Relaxed point defects in La2B4O9 (P-1)

Each is one defect in a periodic cell, named by the atoms that it adds and removes. Nearby atoms may have rearranged, and its site needn't be the most stable one. Unless it was free, the lattice is the bulk crystal's, which may come from another functional.

One B vacancy (B23La12O54, charge -2, atomic moments summing to 0.9 μB), loosely relaxed in r2SCAN:
89
Lattice="4.0001 4.753 7.4465 7.8137 -6.5617 -0.0061 7.2291 1.8042 -7.4409" pbc="T T T"
O 13.868 -2.092 -5.583
La 7.381 1.878 -5.331
B 13.008 -1.12 -4.887
La 9.834 -0.828 -4.743
O 9.501 1.401 -4.588
O 7.493 -0.313 -4.198
O 12.038 -1.667 -3.946
O 9.366 -3.061 -3.536
O 15.725 -2.944 -3.469
O 6.077 2.065 -3.268
O 12.41 2.018 -3.219
La 10.075 2.686 -2.763
La 11.579 -3.813 -2.715
B 8.402 -3.599 -2.588
B 6.957 3.006 -2.555
O 10.394 0.218 -2.251
O 3.975 0.377 -2.193
La 6.397 -0.07 -2.103
La 12.837 -0.102 -2.095
O 7.528 -2.615 -1.898
O 13.905 -2.599 -1.838
O 9.217 -4.416 -1.576
O 14.14 2.139 -1.509
O 7.79 2.177 -1.518
B 9.992 -0.694 -1.336
B 16.312 -0.695 -1.33
O 10.957 -1.637 -0.98
O 9.512 4.992 -0.954
O 4.607 -1.514 -0.894
O 8.685 -0.761 -0.941
B 3.674 -0.307 -0.911
O 15.04 -0.78 -0.813
O 2.3 -0.722 -0.839
B 7.929 -2.001 -0.617
B 14.27 -2.034 -0.539
O 11.851 -3.654 -0.342
O 10.383 2.922 -0.282
B 8.777 -4.283 -0.188
O 5.499 -3.589 -0.234
O 7.444 -5.024 -0.103
O 6.022 1.494 -0.129
O 12.346 1.5 -0.095
B 7.306 2.244 -0.144
B 13.659 2.25 -0.128
B 11.735 -2.292 0.112
B 5.397 -2.177 0.139
O 6.743 -1.472 0.082
O 13.04 -1.521 0.101
B 10.287 4.301 0.143
O 11.594 5.027 0.108
O 8.677 -2.89 0.189
O 3.989 0.56 0.318
O 7.156 3.611 0.312
O 13.567 3.628 0.275
B 4.657 1.866 0.415
B 11.101 2.011 0.537
B 6.239 -4.506 0.598
O 10.351 0.731 0.808
O 9.464 -4.949 0.896
O 16.725 0.803 0.914
O 8.088 1.588 0.975
O 14.422 1.556 0.97
B 9.087 0.684 1.342
B 15.446 0.695 1.364
O 11.248 -2.215 1.479
O 4.966 -2.084 1.545
O 9.795 4.384 1.52
O 4.866 2.322 1.821
O 11.444 2.552 1.849
La 6.187 0.119 2.064
La 12.575 0.089 2.084
O 8.766 -0.195 2.337
O 15.102 -0.213 2.343
B 12.026 -3.084 2.496
B 10.602 3.542 2.543
La 8.939 -2.761 2.599
La 7.534 3.822 2.721
O 13.036 -2.168 3.113
O 6.707 -1.994 3.245
O 11.074 -3.463 3.523
O 9.611 2.988 3.487
O 7.05 1.691 3.927
O 11.479 0.189 4.185
La 9.205 0.956 4.825
B 6.08 1.169 4.894
O 9.39 -1.59 5.136
La 11.986 -1.952 5.342
O 5.255 2.159 5.582
B 5.64 2.765 6.878

O in place of one B atom (B23La12O55, charge -1), loosely relaxed in r2SCAN:
90
Lattice="4.0001 4.753 7.4465 7.8137 -6.5617 -0.0061 7.2291 1.8042 -7.4409" pbc="T T T"
O 13.827 -2.146 -5.578
La 7.03 1.88 -5.296
B 12.965 -1.149 -4.91
O 9.558 1.733 -4.922
La 9.808 -0.986 -4.799
O 7.562 -0.244 -4.173
O 11.992 -1.712 -3.974
O 9.377 -3.086 -3.509
O 15.724 -2.966 -3.471
O 12.354 2 -3.233
O 6.075 2.062 -3.158
La 11.568 -3.851 -2.698
B 8.407 -3.624 -2.555
La 10.084 2.794 -2.643
B 6.993 3.028 -2.496
O 10.284 0.168 -2.385
O 4.011 0.299 -2.315
La 12.814 -0.113 -2.122
La 6.437 -0.078 -2.03
O 7.56 -2.637 -1.864
O 13.944 -2.561 -1.817
O 9.228 -4.451 -1.513
O 14.116 2.113 -1.529
O 7.87 2.251 -1.48
B 9.961 -0.723 -1.395
B 16.309 -0.677 -1.316
O 4.628 -1.618 -0.984
O 10.967 -1.619 -1.02
O 2.339 -0.774 -0.968
B 3.736 -0.366 -1.001
O 8.696 -0.785 -0.881
O 9.508 4.988 -0.946
O 15.04 -0.733 -0.789
B 7.935 -2.032 -0.579
B 14.288 -1.999 -0.512
O 11.877 -3.662 -0.37
O 5.53 -3.634 -0.262
B 13.645 2.24 -0.155
O 10.39 2.936 -0.234
O 7.476 -5.094 -0.058
B 8.739 -4.323 -0.14
O 12.337 1.497 -0.095
O 6.117 1.563 -0.128
B 7.363 2.312 -0.1
B 11.74 -2.304 0.098
B 5.39 -2.225 0.105
O 6.735 -1.505 0.097
O 13.03 -1.511 0.097
O 11.609 5.044 0.094
O 4.179 0.479 0.154
O 13.569 3.625 0.242
B 10.311 4.322 0.161
O 8.654 -2.945 0.253
B 4.705 1.829 0.351
O 7.191 3.677 0.356
B 6.241 -4.534 0.574
B 11.126 2.024 0.575
O 10.374 0.765 0.88
O 16.701 0.771 0.87
O 8.128 1.648 1.03
O 14.413 1.577 0.982
O 9.619 -4.756 1.078
O 1.987 0.326 1.192
B 15.423 0.686 1.349
B 9.098 0.718 1.39
O 11.238 -2.246 1.46
O 4.917 -2.138 1.506
O 9.833 4.426 1.552
O 4.818 2.253 1.794
O 11.514 2.604 1.867
La 6.161 0.111 2.036
La 12.561 0.025 2.069
O 15.108 -0.21 2.341
O 8.761 -0.187 2.358
B 12.015 -3.134 2.466
B 10.66 3.577 2.578
La 8.924 -2.734 2.677
La 7.541 3.815 2.776
O 13.031 -2.213 3.082
O 6.653 -2.019 3.221
O 11.072 -3.492 3.526
O 9.687 3.011 3.504
O 7.011 1.675 3.92
O 11.502 0.175 4.201
La 9.182 0.956 4.808
B 6.045 1.141 4.874
O 9.39 -1.599 5.126
La 11.993 -1.958 5.328
O 5.195 2.113 5.576
B 5.639 2.759 6.841

B in place of one O atom (B25La12O53, charge +2, atomic moments summing to 0.5 μB), loosely relaxed in r2SCAN:
90
Lattice="4.0001 4.753 7.4465 7.8137 -6.5617 -0.0061 7.2291 1.8042 -7.4409" pbc="T T T"
O 13.765 -2.197 -5.588
La 7.1 1.902 -5.371
O 9.497 1.613 -5.315
B 12.969 -1.189 -4.891
La 9.84 -0.853 -4.858
O 13.921 -0.289 -4.196
O 7.567 -0.23 -4.195
O 11.972 -1.718 -3.957
O 9.319 -2.938 -3.474
O 7.936 3.481 -3.481
O 6.018 2.018 -3.255
O 12.373 1.966 -3.229
B 8.211 -3.394 -2.863
La 11.612 -3.79 -2.75
La 10.114 2.722 -2.645
B 6.963 2.933 -2.546
O 3.91 0.227 -2.368
O 10.324 0.139 -2.342
La 12.817 -0.149 -2.097
La 6.407 -0.036 -2.099
O 13.888 -2.682 -1.85
O 7.684 -2.926 -1.623
O 7.771 2.089 -1.523
O 14.11 2.093 -1.529
B 3.569 -0.698 -1.408
B 9.963 -0.748 -1.381
B 16.267 -0.705 -1.316
O 9.517 -4.532 -1.04
O 10.903 -1.713 -0.961
O 4.589 -1.534 -0.963
O 2.285 -0.838 -0.991
O 8.659 -0.768 -0.931
O 9.476 4.98 -0.944
O 14.978 -0.807 -0.844
B 14.271 -2.095 -0.566
B 12.781 4.488 -0.591
B 8.326 -3.944 -0.495
B 7.933 -1.876 -0.425
O 5.438 -3.576 -0.254
B 13.637 2.217 -0.155
O 10.351 2.929 -0.244
O 7.399 -4.958 -0.147
O 11.642 -3.854 -0.091
O 5.998 1.542 -0.061
O 12.324 1.495 -0.117
B 7.337 2.225 -0.126
O 6.67 -1.425 0.043
B 10.354 -4.7 0.109
B 5.342 -2.198 0.146
O 13.003 -1.657 0.088
O 11.577 5.04 0.088
B 11.665 -2.277 0.189
O 13.545 3.606 0.228
B 10.255 4.309 0.161
O 7.256 3.611 0.252
O 8.574 -2.842 0.397
B 6.143 -4.517 0.555
B 11.106 2.022 0.558
B 4.883 1.972 0.748
O 10.378 0.745 0.836
O 16.674 0.756 0.773
O 8.105 1.558 0.994
O 14.403 1.567 0.969
B 2.865 0.685 1.246
O 4.259 0.745 1.274
B 15.428 0.7 1.339
B 9.128 0.693 1.384
O 4.937 -2.106 1.538
O 11.246 -2.128 1.551
O 9.81 4.418 1.557
O 11.492 2.596 1.854
O 5.256 2.758 1.884
La 12.585 0.068 2.001
La 6.346 0.038 2.152
O 8.837 -0.188 2.399
O 15.136 -0.145 2.382
B 12.147 -2.923 2.599
B 10.65 3.575 2.571
La 7.503 3.82 2.662
La 8.996 -2.775 2.763
O 13.023 -1.945 3.268
O 9.706 3.01 3.549
O 3.379 3.065 3.542
O 7.014 1.706 3.981
O 11.482 0.287 4.138
La 9.101 0.892 4.809
B 6.027 1.123 4.896
O 9.365 -1.619 5.125
La 11.917 -1.941 5.364
O 5.14 2.063 5.591
